Relaxed structures from a DFT study of one Co atom on free-standing pristine monolayer 1H-TaS2

They can include metastable forms and reference structures, such as a clean host or a free molecule. Learned potentials proposed many of the starting structures, and made any amorphous part.

A slab (1 Co, 32 S and 16 Ta atoms), relaxed in rev-vdW-DF2:
49
Lattice="13.3021 0 0 -6.6511 11.52 0 0 0 17" pbc="T T F"
S 1.665 0.958 6.402
S 4.98 0.973 6.439
S 8.311 0.96 6.397
S 11.631 0.992 6.429
S -0.004 3.847 6.429
S 3.332 3.837 6.415
S 6.635 3.841 6.436
S 9.975 3.839 6.411
S -1.661 6.717 6.427
S 1.655 6.719 6.433
S 4.991 6.718 6.402
S 8.309 6.716 6.436
S -3.326 9.607 6.432
S 0 9.603 6.411
S 3.293 9.592 6.426
S 6.674 9.588 6.41
Ta 4.997 10.551 7.899
Ta 0.043 1.913 7.98
Ta 3.303 1.931 7.991
Ta 6.677 1.908 7.992
Ta 9.928 1.927 7.982
Ta -1.681 4.791 7.988
Ta 1.685 4.783 7.986
Ta 4.97 4.813 7.991
Ta 8.32 4.772 7.987
Ta -3.319 7.682 7.989
Ta -0.005 7.703 7.988
Ta 3.354 7.653 7.98
Ta 6.624 7.67 7.982
Ta -4.99 10.587 7.983
Ta -1.639 10.564 7.987
Ta 1.634 10.596 7.983
S 4.981 0.974 9.543
S 11.635 0.976 9.54
S 0 3.844 9.542
S 6.634 3.84 9.546
S 1.66 6.717 9.539
S 8.305 6.713 9.538
S -3.325 9.612 9.543
S 3.307 9.596 9.544
S 1.663 0.959 9.571
S 8.314 0.959 9.578
S 3.331 3.838 9.565
S 9.971 3.837 9.563
S -1.66 6.717 9.553
S 4.989 6.719 9.57
S 0 9.608 9.564
S 6.667 9.592 9.561
Co 4.983 10.563 10.603

A slab (1 Co, 32 S and 16 Ta atoms, net moment 3 μB), relaxed in rev-vdW-DF2:
49
Lattice="13.3021 0 0 -6.6511 11.52 0 0 0 17" pbc="T T F"
S 1.956 0.679 6.451
S -0.092 4.238 6.453
S 3.425 3.893 6.693
S 5.082 0.935 6.808
S 1.685 6.817 6.817
S 6.714 3.842 6.912
S 8.301 6.716 6.914
S -1.703 6.79 6.907
S 5.021 6.774 6.911
S -3.287 9.53 6.902
S 0.01 9.609 6.946
S 9.96 3.725 6.998
S 6.545 9.649 6.992
S 8.374 0.973 7.061
S 3.361 9.649 7.06
S 11.73 1.015 7.349
Ta 0.605 2.269 7.43
Ta 3.388 1.988 8.269
Ta 1.761 4.819 8.267
Ta -1.713 4.832 8.398
Ta 4.97 4.788 8.401
Ta -4.978 10.507 8.395
Ta 6.572 1.922 8.481
Ta 8.313 4.845 8.508
Ta 3.3 7.613 8.482
Ta -3.37 7.657 8.511
Ta 0.027 7.65 8.462
Ta 6.68 7.668 8.508
Ta -1.683 10.608 8.458
Ta 1.621 10.541 8.575
Ta 9.935 1.891 8.766
Ta 4.948 10.53 8.759
Co -0.597 1.581 9.323
S 1.543 1.04 9.661
S 0.009 3.702 9.657
S 3.311 3.828 9.903
S 4.868 0.985 10
S 6.627 3.857 10.016
S 1.623 6.605 9.994
S -1.658 6.698 10.02
S 4.992 6.69 10.018
S -0.1 9.548 10.049
S -3.345 9.622 10.02
S 8.127 0.936 10.141
S 9.994 3.91 10.115
S 8.296 6.715 10.102
S 3.208 9.457 10.137
S 6.722 9.589 10.116
S 11.181 0.698 10.549

A slab (1 Co, 32 S and 16 Ta atoms), relaxed in rev-vdW-DF2:
49
Lattice="13.3021 0 0 -6.6511 11.52 0 0 0 17" pbc="T T F"
S 6.63 3.844 6.816
S 8.312 0.95 6.866
S 4.954 0.952 6.862
S -0.015 3.83 6.879
S 3.295 3.828 6.861
S 9.978 3.834 6.867
S -1.677 6.725 6.884
S 1.651 6.719 6.879
S 4.976 6.74 6.86
S 8.297 6.741 6.862
S -3.35 9.606 6.878
S -0.018 9.599 6.884
S 3.32 9.606 6.879
S 1.62 0.941 6.956
S 11.658 0.942 6.967
S 6.641 9.635 6.958
Ta 3.308 1.922 8.438
Ta 6.633 1.939 8.392
Ta 9.959 1.921 8.441
Ta -1.658 4.793 8.442
Ta 1.645 4.793 8.444
Ta 4.978 4.798 8.393
Ta 8.281 4.793 8.392
Ta -3.346 7.691 8.442
Ta -0.005 7.675 8.444
Ta 3.316 7.687 8.444
Ta 6.633 7.681 8.438
Ta 1.665 10.55 8.442
Ta -1.689 10.56 8.443
Ta 0 1.985 8.511
Ta -4.935 10.523 8.515
Ta 4.926 10.517 8.51
S 5.007 0.974 9.98
S 8.256 0.971 9.977
S 6.631 3.843 9.968
S -0.013 3.878 10.046
S 3.34 3.864 9.984
S 9.932 3.873 9.975
S -1.681 6.721 10
S 1.655 6.717 10.006
S 4.967 6.684 9.984
S 8.305 6.684 9.979
S -3.304 9.579 10.05
S -0.016 9.603 10
S 3.28 9.581 10.045
Co 13.272 0.008 10.184
S 1.816 1.046 10.168
S 11.449 1.064 10.162
S 6.648 9.411 10.166

A slab (1 Co, 32 S and 16 Ta atoms, net moment 1 μB), relaxed in rev-vdW-DF2:
49
Lattice="13.3021 0 0 -6.6511 11.52 0 0 0 17" pbc="T T F"
S -0.006 4.002 6.841
S -3.188 9.521 6.847
S 3.185 9.527 6.846
S 4.973 0.961 6.937
S 8.324 0.959 6.935
S 3.315 3.841 6.934
S 9.984 3.836 6.932
S -1.643 6.734 6.897
S 1.639 6.734 6.899
S 4.988 6.736 6.938
S 8.308 6.731 6.935
S -0.002 9.58 6.893
S 1.617 0.935 6.982
S 11.684 0.937 6.983
S 6.649 3.844 6.951
S 6.649 9.662 6.98
Co 0.001 0.007 8.5
Ta 3.32 1.934 8.5
Ta 6.652 1.907 8.5
Ta 9.97 1.93 8.5
Ta 0.001 2.34 8.5
Ta 4.975 4.809 8.5
Ta 8.328 4.811 8.5
Ta -1.717 4.879 8.5
Ta 1.707 4.879 8.5
Ta -3.281 7.597 8.5
Ta 3.276 7.607 8.499
Ta -0.005 7.683 8.5
Ta 6.65 7.686 8.5
Ta -4.634 10.352 8.5
Ta 4.633 10.36 8.499
Ta -1.562 10.567 8.5
Ta 1.564 10.563 8.5
S 1.618 0.935 10.018
S 11.684 0.937 10.017
S 6.649 3.844 10.048
S 6.648 9.661 10.019
S 4.974 0.961 10.063
S 8.324 0.959 10.064
S 3.315 3.842 10.066
S 9.984 3.836 10.068
S -1.643 6.734 10.103
S 1.639 6.734 10.1
S 4.988 6.736 10.061
S 8.308 6.731 10.065
S -0.002 9.579 10.106
S -0.005 4.002 10.159
S -3.188 9.521 10.153
S 3.185 9.527 10.153

A slab (1 Co, 32 S and 16 Ta atoms, net moment 2 μB), relaxed in rev-vdW-DF2:
49
Lattice="13.3021 0 0 -6.6511 11.52 0 0 0 17" pbc="T T F"
S 8.245 0.987 6.83
S 11.54 1.018 6.76
S 9.919 3.887 6.829
S -0.025 3.978 6.757
S 1.657 6.723 6.816
S -1.651 6.758 6.834
S -3.174 9.512 6.835
S -0.027 9.571 6.833
S 3.194 9.553 6.759
S 4.929 0.947 6.899
S 3.288 3.775 6.92
S 6.618 3.859 6.898
S 5.026 6.786 6.92
S 8.296 6.776 6.898
S 1.526 0.864 7.107
S 6.666 9.767 7.107
Ta 9.956 1.933 8.335
Ta -0.132 2.226 8.349
Ta 4.659 10.524 8.35
Ta 6.627 1.901 8.436
Ta 8.317 4.83 8.436
Ta -1.714 4.875 8.393
Ta 1.682 4.875 8.419
Ta 3.271 7.627 8.419
Ta 0.013 7.672 8.426
Ta 1.57 10.565 8.394
Ta 3.336 1.873 8.54
Ta 4.963 4.814 8.456
Ta -3.296 7.557 8.486
Ta 6.7 7.695 8.539
Ta -1.54 10.595 8.486
Ta -4.468 10.257 8.613
Co -6.442 11.4 8.741
S 11.695 0.929 9.914
S 8.336 0.978 9.949
S 9.972 3.813 9.95
S 3.29 3.844 10.019
S 6.639 3.846 9.987
S -0.036 3.928 9.999
S -1.602 6.693 10.034
S 1.661 6.721 10.028
S 4.968 6.749 10.019
S 0.054 9.561 10.035
S 3.231 9.587 9.999
S 1.65 0.944 10.108
S 5.016 0.955 10.075
S 8.333 6.697 10.075
S 6.656 9.62 10.107
S -3.057 9.444 10.243

A slab (1 Co, 32 S and 16 Ta atoms), relaxed in rev-vdW-DF2:
49
Lattice="13.3021 0 0 -6.6511 11.52 0 0 0 17" pbc="T T F"
S 1.846 1.032 6.836
S 11.479 1.04 6.839
S 6.67 9.392 6.835
Co -6.645 11.509 6.815
S 5.037 0.956 7.019
S 8.286 0.952 7.025
S 3.367 3.849 7.02
S 6.662 3.825 7.032
S 0.015 3.86 6.954
S 9.961 3.854 7.026
S -1.652 6.704 7.002
S 1.687 6.698 6.991
S 4.994 6.667 7.019
S 8.332 6.666 7.018
S -3.276 9.561 6.951
S 0.012 9.584 7.004
S 3.307 9.562 6.952
Ta 0.016 1.968 8.49
Ta -4.913 10.503 8.486
Ta 4.946 10.503 8.49
Ta 3.342 1.905 8.561
Ta 6.661 1.922 8.607
Ta 9.989 1.904 8.561
Ta -1.628 4.774 8.559
Ta 1.667 4.779 8.557
Ta 5.013 4.78 8.608
Ta 8.308 4.779 8.608
Ta 0.031 7.65 8.556
Ta -3.32 7.671 8.557
Ta 3.341 7.672 8.558
Ta 6.664 7.659 8.563
Ta -1.663 10.543 8.556
Ta 1.698 10.529 8.559
S 1.649 0.923 10.037
S 11.683 0.923 10.037
S 6.666 9.617 10.039
S 4.983 0.934 10.138
S 8.34 0.931 10.133
S 0.015 3.811 10.124
S 3.323 3.812 10.137
S 10.005 3.817 10.133
S -1.65 6.709 10.115
S 1.682 6.701 10.126
S 5.004 6.724 10.14
S 8.325 6.724 10.141
S -3.32 9.587 10.121
S 0.009 9.58 10.112
S 3.349 9.586 10.125
S 6.662 3.824 10.185

A slab (1 Co, 32 S and 16 Ta atoms, net moment 2 μB), relaxed in rev-vdW-DF2:
49
Lattice="13.3021 0 0 -6.6511 11.52 0 0 0 17" pbc="T T F"
S 4.931 0.946 6.836
S 11.645 0.944 6.834
S 8.291 0.968 6.794
S 1.633 1.093 6.807
S -0.036 3.845 6.799
S 3.322 3.836 6.787
S 6.625 3.849 6.787
S 9.945 3.845 6.781
S -1.698 6.712 6.807
S 1.634 6.727 6.827
S 4.981 6.714 6.8
S 8.288 6.764 6.838
S -3.232 9.538 6.778
S 6.497 9.539 6.756
S -0.025 9.637 6.79
S 3.299 9.633 6.798
Co -5.024 10.548 7.402
Ta 6.645 1.939 8.357
Ta 9.94 1.945 8.358
Ta -0.022 1.958 8.395
Ta 3.289 1.956 8.393
Ta -1.709 4.779 8.354
Ta 1.66 4.768 8.356
Ta 4.97 4.795 8.353
Ta 8.289 4.78 8.356
Ta -3.315 7.702 8.393
Ta -0.056 7.732 8.357
Ta 3.343 7.716 8.357
Ta 6.592 7.719 8.39
Ta -1.68 10.528 8.395
Ta 4.965 10.526 8.395
Ta 1.636 10.57 8.356
Ta -5.017 10.564 9.589
S 4.962 0.964 9.929
S 8.291 0.971 9.922
S 11.616 0.961 9.932
S 6.627 3.849 9.926
S 9.943 3.845 9.932
S -0.042 3.887 9.929
S 3.326 3.877 9.939
S -1.667 6.688 9.92
S 1.636 6.727 9.875
S 4.953 6.691 9.924
S 8.287 6.731 9.922
S 0.011 9.62 9.941
S 3.266 9.618 9.932
S 1.635 1.272 10.221
S -3.09 9.451 10.234
S 6.359 9.45 10.244

A slab (32 S and 16 Ta atoms), relaxed in rev-vdW-DF2:
48
Lattice="13.3021 0 0 -6.6511 11.52 0 0 0 17" pbc="T T F"
S 1.655 0.961 6.933
S 4.982 0.962 6.938
S 8.308 0.962 6.941
S 11.64 0.959 6.932
S -0.002 3.839 6.926
S 3.321 3.843 6.936
S 6.645 3.843 6.933
S 9.972 3.844 6.941
S -1.67 6.723 6.94
S 1.663 6.719 6.933
S 4.983 6.723 6.936
S 8.308 6.724 6.938
S -3.334 9.605 6.929
S -0.006 9.605 6.94
S 3.325 9.602 6.926
S 6.646 9.606 6.933
Ta -0.003 1.927 8.5
Ta 3.312 1.921 8.5
Ta 6.645 1.925 8.499
Ta 9.988 1.913 8.5
Ta -1.646 4.795 8.5
Ta 1.65 4.799 8.5
Ta 4.983 4.803 8.499
Ta 8.307 4.803 8.499
Ta -3.328 7.693 8.5
Ta 0.008 7.675 8.5
Ta 3.32 7.691 8.5
Ta 6.644 7.691 8.5
Ta 1.676 10.547 8.5
Ta -4.991 10.561 8.5
Ta -1.675 10.555 8.5
Ta 4.981 10.559 8.5
S 1.656 0.961 10.067
S 4.982 0.962 10.061
S 8.308 0.962 10.058
S 11.639 0.96 10.068
S -0.002 3.839 10.074
S 3.321 3.843 10.063
S 6.645 3.843 10.065
S 9.972 3.844 10.058
S -1.671 6.722 10.06
S 1.664 6.719 10.066
S 4.984 6.722 10.063
S 8.308 6.724 10.061
S -3.334 9.605 10.071
S -0.006 9.605 10.06
S 3.325 9.602 10.074
S 6.646 9.606 10.067
